Relaxed surfaces of CuNa7Ga8Si16O48 (C2)

Miller indices refer to the conventional cell with roughly a = 10.6 Å, b = 17.4 Å, c = 9.6 Å, beta = 108.1°. A slab's termination, or an adsorbate's site, needn't be the most stable one. Unless it was free, the lattice is the bulk crystal's, which may come from another functional.

A (021) slab (2 Cu, 16 Ga, 14 Na, 96 O and 32 Si atoms), relaxed in r2SCAN with the first 66 atoms held:
160
Lattice="10.5589 0 0 2.3105 12.587 0 0 0 26.9837" pbc="T T F"
Si 6.213 2.84 11.104
O 12.495 11.086 11.124
O 7.571 1.943 11.233
O 2.303 1.964 11.178
O 6.109 8.25 11.215
O 11.394 8.254 11.217
O 4.938 1.825 11.345
O 10.197 1.876 11.308
O 3.469 8.139 11.328
O 8.75 8.137 11.336
Na 5.279 6.018 11.617
Na 10.559 6.018 11.617
Na 9.074 12.31 11.619
Cu 3.795 12.209 11.725
Si 3.554 1.744 12.216
Si 8.862 1.76 12.236
Si 2.112 8.046 12.236
Si 7.385 8.048 12.234
O 6.216 3.949 12.309
O 0.943 3.952 12.289
O 4.737 10.234 12.308
O 10.033 10.259 12.285
O 3.343 0.272 12.819
O 8.711 0.305 12.874
Ga 2.64 4.798 12.88
Ga 7.919 4.811 12.892
O 1.948 6.588 12.861
O 7.214 6.594 12.867
Ga 6.429 11.096 12.874
Ga 11.72 11.111 12.887
O 3.571 2.991 13.278
O 8.858 3.016 13.286
O 2.106 9.301 13.286
O 7.381 9.309 13.278
O 4.342 5.419 13.715
O 9.616 5.439 13.711
O 2.853 11.715 13.723
O 8.116 11.736 13.697
O 0.695 1.856 14.125
O 5.977 1.851 14.13
Ga 5.279 3.633 14.112
Ga 10.559 3.641 14.103
O 4.506 8.129 14.135
O 9.782 8.154 14.108
Ga 3.795 9.907 14.132
Ga 9.074 9.931 14.107
O 1.701 4.486 14.69
O 6.988 4.494 14.715
O 5.484 10.779 14.699
O 10.768 10.786 14.691
Si 0.534 0.403 14.754
Si 5.811 0.395 14.758
Si 4.346 6.672 14.769
Si 9.624 6.702 14.756
Na 2.635 2.429 15.378
Na 7.924 2.422 15.371
Na 6.443 8.714 15.366
Na 11.706 8.727 15.379
O 8.256 6.638 15.647
O 4.444 0.306 15.652
O 9.73 0.308 15.656
O 10.921 6.512 15.741
O 2.988 6.584 15.671
O 1.81 0.2 15.773
O 7.088 0.192 15.775
O 5.621 6.477 15.794
O 6.094 4.977 7.325
O 11.368 4.993 7.318
O 4.609 11.28 7.323
O 9.93 11.283 7.339
O 2.036 1.577 7.671
O 7.365 1.564 7.714
O 5.836 7.863 7.663
O 11.124 7.869 7.673
Ga 1.622 3.432 8.016
Ga 6.915 3.421 8.03
Ga 5.432 9.723 8.016
Ga 10.73 9.72 8.036
Si 5.913 6.315 8.245
Si 2.135 0.028 8.251
Si 7.436 0.011 8.286
Si 11.193 6.32 8.251
O 3.264 4.046 8.518
O 8.55 4.037 8.537
O 7.076 10.327 8.523
O 12.372 10.32 8.552
Na 4.178 2.097 9.039
Na 9.496 2.067 9.007
Na 2.749 8.354 9.006
Na 8.013 8.368 9.009
O 4.587 6.215 9.228
O 9.866 6.219 9.233
O 3.131 12.51 9.247
O 5.8 12.575 9.225
O 1.96 6.267 9.27
O 7.241 6.269 9.262
O 8.417 12.485 9.256
O 11.068 12.532 9.321
Si 7.08 11.577 9.547
O 0.715 3.405 9.622
O 5.988 3.387 9.629
Si 3.269 5.287 9.55
Si 8.549 5.29 9.555
O 4.528 9.674 9.623
O 9.804 9.675 9.632
Si 12.395 11.565 9.58
Si 0.932 2.838 11.097
O 3.342 4.858 11.096
O 8.605 4.869 11.102
Si 4.742 9.132 11.103
Si 10.026 9.129 11.111
O 7.127 11.15 11.095
O 4.592 3.567 15.899
O 9.855 3.607 15.886
Si 1.704 5.603 15.877
Si 7.004 5.624 15.888
O 8.463 9.786 15.934
O 3.092 9.869 15.906
Si 5.479 11.899 15.884
Si 10.767 11.897 15.88
Si 9.917 3.202 17.432
O 1.9 5.047 17.358
O 7.279 5.096 17.376
O 10.988 11.342 17.356
O 5.697 11.366 17.369
Si 4.667 3.159 17.45
Si 8.405 9.356 17.482
Si 3.091 9.452 17.456
O 0.665 2.232 17.738
O 5.96 2.157 17.735
O 1.725 8.565 17.707
O 6.997 8.566 17.712
O 3.33 2.26 17.784
O 8.617 2.258 17.767
O 4.363 8.449 17.797
Cu 9.079 6.26 17.946
O 9.608 8.236 17.912
Na 5.23 0.026 17.962
Na 10.447 0.117 17.988
Na 3.706 6.331 18.011
O 9.914 4.49 18.438
O 4.716 4.418 18.456
O 8.459 10.627 18.478
O 3.114 10.716 18.464
Si 7.29 2.123 18.747
Si 1.997 2.152 18.75
Si 5.731 8.427 18.76
Si 11.057 8.355 18.8
Ga 1.03 5.044 18.994
Ga 6.353 5.058 18.982
Ga 4.764 11.32 18.963
Ga 10.088 11.28 18.963
O 2.045 0.596 19.309
O 7.38 0.561 19.301
O 5.845 6.885 19.339
O 11.35 6.868 19.443
O 1.812 3.478 19.687
O 7.123 3.457 19.669
O 10.874 9.718 19.672
O 5.574 9.77 19.677

A (001) slab (2 Cu, 16 Ga, 14 Na, 96 O and 32 Si atoms), relaxed in r2SCAN with the first 92 atoms held:
160
Lattice="10.1754 0 0 -4.697 9.0265 0 0 0 32.7831" pbc="T T F"
O 8.385 1.721 11.711
O 0.73 3.269 11.709
O 0.911 6.238 11.709
O 3.462 7.792 11.709
O -1.572 4.865 11.914
O 5.924 0.419 11.975
O 0.703 0.479 11.97
O 3.352 0.647 12.025
O 4.799 2.84 12.029
O 3.411 5.014 11.971
O 6.049 5.198 12.003
O -2.573 7.338 12.017
Si 4.749 1.309 12.586
Si 4.751 4.386 12.572
Si -2.705 5.799 12.56
Si -2.659 8.882 12.584
Si 8.264 1.784 13.345
Si 0.82 3.208 13.342
Si 0.834 6.292 13.343
Si 3.56 7.728 13.342
O 8.17 0.247 13.9
O -0.5 2.421 13.903
O 0.729 4.756 13.896
O 2.244 6.93 13.898
O 2.152 2.59 13.964
O 7.1 2.68 13.961
O 4.898 7.115 13.955
O -0.328 7.191 13.961
O 4.653 1.362 14.219
O 4.856 4.331 14.207
O -2.777 5.862 14.196
O -2.569 8.831 14.219
Na 10.168 0.005 15.236
Ga 2.862 1.35 15.244
Ga 5.672 2.734 15.236
Na -1.633 4.073 15.241
Na 2.731 4.518 15.236
Ga 5.602 5.864 15.227
Ga -1.755 7.241 15.236
Na 1.111 8.595 15.231
O 3.878 2.719 16.264
O 6.418 4.27 16.252
O -3.541 7.229 16.253
O -1.004 8.784 16.276
O 1.428 1.397 16.516
O 6.379 1.491 16.511
O 4.174 5.922 16.508
O -1.052 5.998 16.511
O 9.031 1.665 16.571
O 0.367 3.837 16.573
O 1.596 6.184 16.576
O 3.1 8.353 16.569
Si 7.71 0.872 17.126
Si 0.266 2.302 17.13
Si 0.282 5.383 17.129
Si 3.012 6.818 17.129
Si 3.781 2.787 17.899
Si 6.51 4.209 17.886
Si -3.629 7.286 17.887
Si -0.914 8.749 17.911
O 5.175 3.458 18.443
O 6.452 5.755 18.447
O 3.66 1.261 18.469
O 7.842 3.578 18.497
O 2.605 3.686 18.501
O -2.219 7.922 18.454
O 5.378 8.182 18.502
O 0.437 8.175 18.558
O 7.822 0.794 18.76
O 0.165 2.359 18.762
O 0.365 5.339 18.763
O 2.916 6.87 18.762
Na 1.319 0.56 19.775
Cu 5.806 0.915 19.785
Ga 8.54 2.337 19.775
Ga 1.188 3.718 19.785
Na 4.05 5.059 19.794
Na -1.755 5.505 19.785
Ga 1.11 6.861 19.794
Ga 3.956 8.214 19.785
O 9.365 0.731 20.807
O -0.629 3.7 20.806
O 1.922 5.254 20.807
O 2.147 8.209 20.809
O 7.063 2.327 21.011
O 3.259 0.302 21.126
O 1.871 2.476 21.068
O 4.509 2.66 21.1
O 6.062 4.8 21.115
O -0.313 6.907 21.072
O 4.641 6.967 21.067
O -2.886 7.135 21.122
O 8.891 0.644 7.002
O -0.369 3.185 6.987
O 1.44 5.217 6.971
O 2.232 7.81 6.978
O 1.366 1.268 7.33
O 6.395 1.412 7.316
O -1.095 5.756 7.322
O 4.025 5.959 7.29
Si 7.443 0.19 7.617
Si -0.199 1.692 7.631
Si 0.058 4.624 7.619
Si 2.459 6.318 7.612
O 5.559 3.956 7.922
O 6.631 6.422 8.112
O -1.711 8.364 8.103
Si 2.599 0.917 8.336
O 3.99 1.828 8.264
Si 5.549 2.38 8.298
Si 5.254 5.526 8.261
Si -1.94 6.737 8.302
O -0.571 1.62 9.214
O 0.261 4.278 9.202
O 2.103 6.27 9.203
O 2.773 8.89 9.213
O 2.077 1.273 9.813
O 6.266 2.328 9.779
O 4.756 5.813 9.764
O -1.377 6.477 9.785
Na 3.024 3.228 10.448
Na 5.785 7.672 10.51
Ga -0.238 5.23 10.64
Na -0.144 8.16 10.555
Ga 7.177 0.862 10.658
Ga 0.458 1.768 10.669
Cu 7.365 3.669 10.72
Ga 3.157 6.31 10.661
Si 5.94 3.26 21.636
Si 3.207 1.857 21.651
Si 5.971 6.354 21.661
Si -1.477 7.798 21.665
Si 9.451 0.623 22.462
Si -0.744 3.727 22.463
Si 2.015 5.144 22.461
Si 1.99 8.246 22.466
O -0.798 2.18 23.039
O 0.665 4.385 23.043
O 1.945 6.697 23.045
O 3.402 8.9 23.047
O 5.534 0.057 23.175
O 5.978 3.27 23.244
O 3.299 4.512 23.162
O -1.898 4.567 23.173
O -4.142 9.016 23.169
O 3.231 1.882 23.262
O 5.974 6.381 23.269
O -1.46 7.811 23.274
Ga 4.405 3.277 24.347
Ga 3.942 0.472 24.364
Na 6.891 1.526 24.379
Na 1.239 1.879 24.363
Ga 6.7 4.98 24.362
Na -0.535 6.05 24.37
Na 3.985 6.383 24.366
Ga -3.039 7.799 24.369
O 2.384 0.154 25.314
O 4.826 1.755 25.314
O 5.145 4.647 25.3
O -2.602 6.27 25.317
